Relaxed surfaces of Na2ZnSe2 (Ibam)

Miller indices refer to the conventional cell with roughly a = 6.7 Å, b = 11.3 Å, c = 6.3 Å. A slab's termination, or an adsorbate's site, needn't be the most stable one. Unless it was free, the lattice is the bulk crystal's, which may come from another functional.

A (010) slab (12 Na, 12 Se and 6 Zn atoms), relaxed in r2SCAN+rVV10:
30
Lattice="6.0463 0 0 0 6.5499 0 0 0 29.7426" pbc="T T F"
Na 3.023 1.072 7.507
Na 0 5.478 7.507
Se 0 1.867 7.644
Se 3.023 4.683 7.644
Zn 1.512 3.275 9.024
Zn 4.535 3.275 9.024
Se 3.023 1.868 10.392
Se 0 4.682 10.392
Na 0 1.065 10.645
Na 3.023 5.485 10.645
Na 3.023 2.219 13.254
Na 0 4.331 13.254
Se 0 1.414 13.52
Se 3.023 5.136 13.52
Zn 1.512 0 14.871
Zn 4.535 0 14.871
Se 3.023 1.414 16.223
Se 0 5.136 16.223
Na 0 2.219 16.488
Na 3.023 4.331 16.488
Na 3.023 1.065 19.098
Na 0 5.485 19.098
Se 0 1.868 19.351
Se 3.023 4.682 19.351
Zn 1.512 3.275 20.718
Zn 4.535 3.275 20.718
Se 3.023 1.867 22.099
Se 0 4.683 22.099
Na 0 1.072 22.235
Na 3.023 5.478 22.235
